Relaxed structures from a DFT study of an interstitial O2 molecule in amorphous In-Ga-Zn oxide (In:Ga:Zn = 3:1:1)

They can include metastable forms and reference structures, such as a clean host or a free molecule. Learned potentials proposed many of the starting structures, and made any amorphous part.

A periodic cell (Ga14In42O100Zn14, charge -2), relaxed in HSE06:
170
Lattice="13.0419 0 0 0 13.0419 0 0 0 13.0419" pbc="T T T"
O 3.044 4.242 0.129
In 7.931 12.785 0.094
O 1.709 6.934 0.221
In 6.999 9.673 0.393
O 9.892 12.143 0.491
O 9.153 9.427 0.711
In 5.029 4.488 0.805
O 4.981 6.622 0.801
O 11.387 1.375 0.924
In 3.328 8.197 0.919
O 11.361 4.494 0.956
In 12.97 6.02 0.958
O 5.588 2.446 1.099
O 7.316 4.711 1.074
O 6.436 11.555 1.134
O 1.425 2.328 1.2
Ga 9.479 4.787 1.284
In 1.446 11.118 1.332
Ga 7.474 2.775 1.77
In 12.521 2.866 1.773
O 3.907 0.429 1.869
O 8.098 0.941 1.909
In 6.964 6.771 1.866
Zn 2.357 3.945 2.019
O 9.241 6.537 1.991
In 9.851 10.731 2.115
O 3.301 10.336 2.154
O 6.817 8.785 2.402
O 9.276 3.396 2.492
O 0.606 4.582 2.5
In 4.897 11.697 2.462
O 0.922 12.748 2.499
Zn 2.142 1.056 2.553
In 10.094 1.163 2.618
O 4.067 4.295 2.742
O 12.793 7.085 2.782
O 3.225 7.501 2.839
O 0.2 10.3 2.861
In 4.777 2.034 3.202
O 10.854 12.271 3.262
O 6.666 2.76 3.521
O 10.42 9.186 3.457
O 8.298 11.335 3.48
Zn 7.482 0.194 3.65
O 11.619 2.342 3.617
Zn 9.713 7.408 3.598
O 6.327 5.949 3.673
In 12.397 8.811 3.845
O 5.61 0.109 3.86
Ga 0.088 5.68 3.907
In 3.475 9.23 3.927
O 2.914 1.93 4.037
In 4.243 6.013 4.002
In 12.814 12.041 3.992
In 7.136 9.748 4.232
Zn 10.308 3.79 4.281
O 5.128 10.494 4.27
O 9.076 0.835 4.63
O 11.518 5.294 4.668
In 6.694 4.248 4.937
O 1.52 5.761 5.088
In 9.775 11.879 5.197
O 8.71 4.049 5.338
O 1.954 9.668 5.263
O 3.748 7.594 5.377
Zn 12.368 2.03 5.467
O 9.551 7.292 5.527
Zn 4.96 12.133 5.457
O 0.364 0.287 5.649
O 4.769 4.698 5.581
O 12.752 7.872 5.616
O 11.746 11.294 5.745
O 6.736 8.417 5.763
O 3.089 12.412 5.781
O 0.966 2.903 5.864
In 2.372 1.33 6.045
O 8.472 10.451 5.99
In 1.756 7.696 6.063
Zn 8.687 5.719 6.3
In 11.368 6.556 6.416
In 8.992 1.88 6.494
O 10.934 2.669 6.515
Ga 1.172 4.561 6.471
Zn 5.009 8.503 6.502
O 4.256 2.147 6.604
Zn 8.495 8.63 6.623
Ga 2.567 10.861 6.56
O 6.22 12.762 6.708
O 6.973 2.541 6.828
Ga 12.815 12.17 7.009
Ga 4.215 3.938 7.129
O 7.03 5.565 7.215
O 4.17 10.22 7.206
O 9.312 12.839 7.186
Zn 7.66 11.662 7.298
Ga 5.694 1.316 7.38
O 12.803 5.286 7.435
O 1.073 10.995 7.612
O 2.527 4.41 7.668
O 10.057 5.437 7.691
O 1.732 7.467 8.076
O 2.215 1.252 8.287
O 4.673 7.756 8.311
In 11.058 3.662 8.442
O 9.097 2.694 8.5
In 7.354 3.908 8.485
O 11.416 7.847 8.455
O 8.37 8.073 8.459
O 12.097 12.994 8.476
O 5.214 4.063 8.673
In 6.562 6.95 8.715
Zn 1.72 3.038 8.9
O 6.893 10.859 8.9
In 13.033 6.606 9.046
In 4.942 9.898 9.146
In 10.152 12.521 9.133
O 5.321 1.024 9.186
O 12.819 2.756 9.169
O 9.975 10.497 9.33
In 9.706 6.612 9.418
Ga 3.022 7.622 9.413
Zn 1.281 10.354 9.456
In 3.352 0.239 9.665
Ga 11.156 9.187 9.739
Ga 12.587 1.107 9.926
O 7.845 5.679 9.932
O 8.457 0.285 9.977
O 11.467 5.563 10.038
O 2.974 9.404 9.979
In 8.159 9.593 10.138
O 1.674 12.089 10.188
O 6.3 8.469 10.265
In 6.525 12.488 10.283
Ga 8.851 2.05 10.425
O 7.208 3.011 10.425
O 12.803 9.522 10.416
O 4.542 11.609 10.362
In 4.824 3.214 10.501
O 2.618 3.837 10.472
O 10.413 3.091 10.581
O 1.248 7.029 10.573
O 3.861 6.691 10.775
O 9.841 8.265 10.834
O 11.236 0.25 10.921
O 0.707 1.246 11.399
O 3.663 1.635 11.416
In 2.324 5.593 11.696
O 7.55 10.895 11.688
In 11.363 4.424 11.78
In 7.666 4.57 11.82
O 5.581 4.739 11.789
Zn 3.516 10.494 11.819
In 5.525 7.292 11.874
Ga 1.231 12.564 11.871
In 0.482 8.382 12.037
O 6.307 0.44 12.062
In 1.829 2.781 12.181
O 8.851 1.646 12.337
O 0.38 4.498 12.312
O 9.499 5.473 12.475
O 4.769 9.177 12.73
O 7.409 7.562 12.847
O 2.798 12.182 12.796
Ga 11.367 12.988 12.78
O 11.859 7.44 12.893
In 9.698 7.632 12.931
O 1.878 9.6 12.937
O 12.919 11.912 12.908
In 4.588 0.731 13.037
O 8.415 2.844 12.993
